Relaxed structures from a DFT study of SiF3N(CH3)2 adsorbed on Ni-terminated δ-Ni2Si(100) (axes b < a < c)

They can include metastable forms and reference structures, such as a clean host or a free molecule. Learned potentials proposed many of the starting structures, and made any amorphous part.

A slab (C2F3H6NNi48Si25), relaxed in rev-vdW-DF2 with the first 32 atoms held:
85
Lattice="10.2355 0 0 -0.551 10.2207 0 0 0 25" pbc="T T F"
Ni 0.311 1.679 6
Ni 7.85 4.234 6
Ni 5.154 6.789 6
Ni 2.457 9.344 6
Ni 4.737 0.949 6.646
Ni 2.041 3.504 6.646
Ni 9.58 6.059 6.646
Ni 6.883 8.614 6.646
Si 9.008 0.055 6.872
Si 6.311 2.61 6.872
Si 3.615 5.165 6.872
Si 0.918 7.72 6.872
Si 2.542 1.332 7.232
Si -0.155 3.887 7.232
Si 7.384 6.443 7.232
Si 4.687 8.998 7.232
Ni 8.507 2.226 7.459
Ni 5.81 4.782 7.459
Ni 3.114 7.337 7.459
Ni 0.417 9.892 7.459
Ni 6.777 0.401 8.104
Ni 4.081 2.956 8.104
Ni 1.384 5.511 8.104
Ni 8.923 8.067 8.104
Ni 0.762 2.154 8.508
Ni 8.3 4.709 8.508
Ni 5.604 7.264 8.508
Ni 2.907 9.819 8.508
Ni 9.268 0.329 9.154
Ni 6.571 2.884 9.154
Ni 3.874 5.439 9.154
Ni 1.178 7.994 9.154
Si 4.995 1.225 9.347
Si 2.303 3.775 9.347
Si 9.842 6.329 9.321
Si 7.138 8.892 9.325
Si 8.733 2.466 9.787
Si 6.035 5.018 9.792
Si 3.34 7.575 9.786
Si 0.638 10.125 9.786
Ni 2.774 1.577 9.931
Ni 0.082 4.133 9.919
Ni 7.619 6.69 9.902
Ni 4.918 9.247 9.923
Ni 7.191 0.849 10.53
Ni 4.499 3.399 10.54
Ni 1.806 5.946 10.543
Ni 9.322 8.491 10.595
Ni 0.35 1.726 11.038
Ni 5.189 6.83 11.048
Ni 2.502 9.388 11.039
Ni 7.887 4.267 11.051
Ni 9.554 6.036 11.546
Ni 4.719 0.932 11.579
Ni 2.021 3.485 11.58
Ni 6.863 8.584 11.55
Ni 8.482 2.188 12.223
Si -0.176 3.87 12.244
Ni 5.782 4.756 12.222
Si 7.378 6.428 12.212
Ni 3.083 7.311 12.216
Si 0.842 7.657 12.199
Ni 0.399 9.877 12.197
Si 8.39 10.189 12.211
Si 2.531 1.322 12.264
Si 6.247 2.542 12.299
Si 3.545 5.094 12.293
Si 4.672 8.98 12.251
Ni 6.747 0.355 12.883
Ni 4.046 2.92 12.908
Ni 1.337 5.481 12.895
Ni 8.895 8.011 13.009
H 7.003 9.319 14.987
H 6.673 7.576 15.119
N 8.744 8.113 15.078
F 8.325 5.379 15.193
H 9.295 10.157 15.161
H 0.426 9.026 15.312
F 0.543 6.255 15.365
C 7.327 8.384 15.475
C 9.62 9.207 15.607
Si 9.254 6.555 15.684
H 7.241 8.491 16.57
H 9.542 9.272 16.706
F 9.151 6.575 17.273

A slab (C2F3H6NNi48Si25), relaxed in rev-vdW-DF2 with the first 32 atoms held:
85
Lattice="10.2355 0 0 -0.551 10.2207 0 0 0 25" pbc="T T F"
Ni 0.311 1.679 6
Ni 7.85 4.234 6
Ni 5.154 6.789 6
Ni 2.457 9.344 6
Ni 4.737 0.949 6.646
Ni 2.041 3.504 6.646
Ni 9.58 6.059 6.646
Ni 6.883 8.614 6.646
Si 9.008 0.055 6.872
Si 6.311 2.61 6.872
Si 3.615 5.165 6.872
Si 0.918 7.72 6.872
Si 2.542 1.332 7.232
Si -0.155 3.887 7.232
Si 7.384 6.443 7.232
Si 4.687 8.998 7.232
Ni 8.507 2.226 7.459
Ni 5.81 4.782 7.459
Ni 3.114 7.337 7.459
Ni 0.417 9.892 7.459
Ni 6.777 0.401 8.104
Ni 4.081 2.956 8.104
Ni 1.384 5.511 8.104
Ni 8.923 8.067 8.104
Ni 0.762 2.154 8.508
Ni 8.3 4.709 8.508
Ni 5.604 7.264 8.508
Ni 2.907 9.819 8.508
Ni 9.268 0.329 9.154
Ni 6.571 2.884 9.154
Ni 3.874 5.439 9.154
Ni 1.178 7.994 9.154
Si 4.994 1.226 9.347
Si 2.303 3.776 9.347
Si 9.843 6.329 9.326
Si 7.139 8.891 9.32
Si 8.732 2.466 9.786
Si 6.035 5.019 9.792
Si 3.341 7.575 9.787
Si 0.638 10.126 9.786
Ni 2.774 1.577 9.931
Ni 0.082 4.132 9.924
Ni 7.619 6.69 9.902
Ni 4.92 9.247 9.918
Ni 7.188 0.846 10.543
Ni 4.5 3.398 10.54
Ni 1.809 5.949 10.53
Ni 9.325 8.488 10.594
Ni 0.352 1.726 11.038
Ni 7.89 4.273 11.047
Ni 2.503 9.386 11.038
Ni 5.185 6.827 11.051
Ni 6.861 8.587 11.545
Ni 4.719 0.928 11.58
Ni 2.026 3.486 11.579
Ni 9.551 6.038 11.552
Ni 8.482 2.196 12.216
Ni 5.788 4.752 12.221
Si 7.37 6.437 12.213
Ni 3.076 7.31 12.223
Si 0.835 7.649 12.213
Si 4.671 8.975 12.242
Ni 0.404 9.874 12.196
Si 8.398 10.198 12.194
Si 2.533 1.321 12.264
Si 6.244 2.536 12.294
Si -0.171 3.872 12.252
Si 3.551 5.098 12.298
Ni 6.75 0.352 12.896
Ni 4.047 2.92 12.908
Ni 1.341 5.479 12.883
Ni 8.869 8.04 13.009
H 0.09 6.282 15.008
H 8.615 5.81 15.132
N 8.978 7.916 15.078
F 6.284 7.285 15.196
H 0.734 8.637 15.157
F 6.967 9.801 15.348
H -0.506 9.905 15.298
C 9.363 6.53 15.487
C -0.239 8.884 15.601
Si 7.384 8.307 15.68
H 9.471 6.46 16.583
H -0.168 8.82 16.701
F 7.409 8.219 17.269

A slab (C2F3H6NNi48Si25), relaxed in rev-vdW-DF2 with the first 32 atoms held:
85
Lattice="10.2355 0 0 -0.551 10.2207 0 0 0 25" pbc="T T F"
Ni 0.311 1.679 6
Ni 7.85 4.234 6
Ni 5.154 6.789 6
Ni 2.457 9.344 6
Ni 4.737 0.949 6.646
Ni 2.041 3.504 6.646
Ni 9.58 6.059 6.646
Ni 6.883 8.614 6.646
Si 9.008 0.055 6.872
Si 6.311 2.61 6.872
Si 3.615 5.165 6.872
Si 0.918 7.72 6.872
Si 2.542 1.332 7.232
Si -0.155 3.887 7.232
Si 7.384 6.443 7.232
Si 4.687 8.998 7.232
Ni 8.507 2.226 7.459
Ni 5.81 4.782 7.459
Ni 3.114 7.337 7.459
Ni 0.417 9.892 7.459
Ni 6.777 0.401 8.104
Ni 4.081 2.956 8.104
Ni 1.384 5.511 8.104
Ni 8.923 8.067 8.104
Ni 0.762 2.154 8.508
Ni 8.3 4.709 8.508
Ni 5.604 7.264 8.508
Ni 2.907 9.819 8.508
Ni 9.268 0.329 9.154
Ni 6.571 2.884 9.154
Ni 3.874 5.439 9.154
Ni 1.178 7.994 9.154
Si 4.991 1.227 9.327
Si 2.298 3.78 9.35
Si 9.843 6.331 9.348
Si 7.146 8.885 9.322
Si 8.729 2.46 9.788
Si 6.037 5.023 9.784
Si 3.338 7.573 9.792
Si 0.643 10.13 9.786
Ni 2.772 1.581 9.928
Ni 0.077 4.133 9.931
Ni 7.622 6.689 9.919
Ni 4.923 9.247 9.896
Ni 4.494 3.406 10.53
Ni 1.803 5.953 10.54
Ni 9.344 8.501 10.543
Ni 7.181 0.826 10.596
Ni 0.354 1.723 11.041
Ni 7.891 4.283 11.037
Ni 5.192 6.825 11.047
Ni 2.49 9.383 11.047
Ni 6.856 8.593 11.548
Ni 4.715 0.916 11.553
Ni 2.022 3.485 11.582
Ni 9.562 6.043 11.581
Ni 8.492 2.217 12.209
Si 6.25 2.53 12.172
Ni 5.785 4.748 12.218
Si 7.364 6.426 12.242
Ni 3.089 7.31 12.221
Si 4.684 8.986 12.2
Ni 0.384 9.867 12.214
Si 8.377 10.215 12.197
Si 2.528 1.312 12.262
Si -0.163 3.88 12.265
Si 3.548 5.094 12.3
Si 0.851 7.652 12.298
Ni 4.056 2.906 12.88
Ni 1.35 5.478 12.91
Ni 8.875 8.04 12.896
Ni 6.75 0.369 13.016
H 5.21 2.101 15.032
H 3.929 9.993 15.008
N 6.495 0.418 15.092
H 5.111 8.673 15.22
H 6.93 2.505 15.268
F 9.182 0.974 15.438
F 7.888 8.684 15.358
C 6.138 1.797 15.547
C 4.858 9.7 15.517
Si 7.484 10.163 15.767
H 5.972 1.819 16.638
H 4.707 9.748 16.609
F 7.351 10.137 17.354

A slab (C2F3H6NNi48Si25), relaxed in rev-vdW-DF2 with the first 32 atoms held:
85
Lattice="10.2355 0 0 -0.551 10.2207 0 0 0 25" pbc="T T F"
Ni 0.311 1.679 6
Ni 7.85 4.234 6
Ni 5.154 6.789 6
Ni 2.457 9.344 6
Ni 4.737 0.949 6.646
Ni 2.041 3.504 6.646
Ni 9.58 6.059 6.646
Ni 6.883 8.614 6.646
Si 9.008 0.055 6.872
Si 6.311 2.61 6.872
Si 3.615 5.165 6.872
Si 0.918 7.72 6.872
Si 2.542 1.332 7.232
Si -0.155 3.887 7.232
Si 7.384 6.443 7.232
Si 4.687 8.998 7.232
Ni 8.507 2.226 7.459
Ni 5.81 4.782 7.459
Ni 3.114 7.337 7.459
Ni 0.417 9.892 7.459
Ni 6.777 0.401 8.104
Ni 4.081 2.956 8.104
Ni 1.384 5.511 8.104
Ni 8.923 8.067 8.104
Ni 0.762 2.154 8.508
Ni 8.3 4.709 8.508
Ni 5.604 7.264 8.508
Ni 2.907 9.819 8.508
Ni 9.268 0.329 9.154
Ni 6.571 2.884 9.154
Ni 3.874 5.439 9.154
Ni 1.178 7.994 9.154
Si 4.994 1.227 9.328
Si 2.298 3.78 9.347
Si 9.841 6.331 9.347
Si 7.147 8.885 9.329
Si 8.726 2.458 9.791
Si 6.036 5.021 9.787
Si 3.338 7.574 9.793
Si 0.643 10.131 9.787
Ni 2.773 1.581 9.924
Ni 0.076 4.131 9.929
Ni 7.62 6.687 9.925
Ni 4.923 9.246 9.901
Ni 4.492 3.403 10.53
Ni 1.803 5.953 10.54
Ni 9.346 8.502 10.531
Ni 7.178 0.824 10.598
Ni 0.352 1.719 11.041
Ni 7.887 4.277 11.041
Ni 5.192 6.826 11.047
Ni 2.491 9.386 11.047
Ni 4.718 0.923 11.553
Ni 2.017 3.484 11.578
Ni 9.56 6.034 11.578
Ni 6.857 8.594 11.555
Ni 8.487 2.205 12.207
Si 6.245 2.527 12.231
Ni 5.78 4.746 12.216
Ni 3.089 7.311 12.223
Si 4.678 8.989 12.206
Ni 0.382 9.86 12.216
Si 8.376 10.205 12.236
Si 2.523 1.312 12.252
Si -0.17 3.872 12.263
Si 3.544 5.096 12.295
Si 7.364 6.423 12.253
Si 0.852 7.646 12.294
Ni 4.045 2.912 12.879
Ni 1.346 5.472 12.909
Ni 8.88 8.029 12.881
Ni 6.747 0.372 13.019
H 5.653 8.333 14.996
H 3.929 10.05 14.985
N 6.566 0.201 15.073
H 4.909 1.545 15.177
H 7.366 8.77 15.191
F 9.194 0.99 15.418
F 7.338 2.836 15.402
C 5.166 0.523 15.491
C 6.342 9.025 15.5
Si 7.697 1.343 15.77
H 5.051 0.423 16.584
H 6.238 8.916 16.593
F 7.582 1.242 17.355

A slab (C2F3H6NNi48Si25), relaxed in rev-vdW-DF2 with the first 32 atoms held:
85
Lattice="10.2355 0 0 -0.551 10.2207 0 0 0 25" pbc="T T F"
Ni 0.311 1.679 6
Ni 7.85 4.234 6
Ni 5.154 6.789 6
Ni 2.457 9.344 6
Ni 4.737 0.949 6.646
Ni 2.041 3.504 6.646
Ni 9.58 6.059 6.646
Ni 6.883 8.614 6.646
Si 9.008 0.055 6.872
Si 6.311 2.61 6.872
Si 3.615 5.165 6.872
Si 0.918 7.72 6.872
Si 2.542 1.332 7.232
Si -0.155 3.887 7.232
Si 7.384 6.443 7.232
Si 4.687 8.998 7.232
Ni 8.507 2.226 7.459
Ni 5.81 4.782 7.459
Ni 3.114 7.337 7.459
Ni 0.417 9.892 7.459
Ni 6.777 0.401 8.104
Ni 4.081 2.956 8.104
Ni 1.384 5.511 8.104
Ni 8.923 8.067 8.104
Ni 0.762 2.154 8.508
Ni 8.3 4.709 8.508
Ni 5.604 7.264 8.508
Ni 2.907 9.819 8.508
Ni 9.268 0.329 9.154
Ni 6.571 2.884 9.154
Ni 3.874 5.439 9.154
Ni 1.178 7.994 9.154
Si 4.993 1.226 9.32
Si 2.298 3.781 9.348
Si 9.841 6.331 9.349
Si 7.148 8.883 9.329
Si 8.729 2.46 9.79
Si 6.037 5.021 9.784
Si 3.338 7.573 9.792
Si 0.644 10.131 9.785
Ni 2.773 1.582 9.92
Ni 0.078 4.133 9.93
Ni 7.62 6.686 9.929
Ni 4.924 9.246 9.894
Ni 4.491 3.401 10.542
Ni 1.803 5.953 10.54
Ni 9.348 8.504 10.531
Ni 7.182 0.826 10.597
Ni 0.357 1.722 11.038
Ni 7.893 4.278 11.04
Ni 5.191 6.826 11.045
Ni 2.487 9.383 11.049
Ni 4.714 0.919 11.544
Ni 2.025 3.484 11.582
Ni 9.562 6.04 11.581
Ni 6.853 8.592 11.556
Si 2.526 1.311 12.246
Ni 8.498 2.21 12.213
Si 6.254 2.529 12.178
Ni 5.787 4.749 12.212
Ni 3.089 7.309 12.221
Si 4.675 8.991 12.194
Ni 0.381 9.866 12.22
Si 8.376 10.21 12.195
Si -0.162 3.878 12.263
Si 3.55 5.093 12.298
Si 7.365 6.427 12.261
Si 0.852 7.652 12.298
Ni 4.058 2.905 12.896
Ni 1.352 5.476 12.909
Ni 8.876 8.036 12.882
Ni 6.735 0.377 13.016
H 5.382 8.396 15.043
N 6.728 0.139 15.093
H 7.759 8.949 15.055
H 4.151 9.681 15.176
H 8.838 0.412 15.311
F 4.899 2.194 15.367
F 7.452 2.797 15.388
C 5.145 9.36 15.514
C 7.517 9.895 15.57
Si 6.363 1.716 15.752
H 5.146 9.236 16.611
H 7.506 9.723 16.66
F 6.362 1.607 17.34
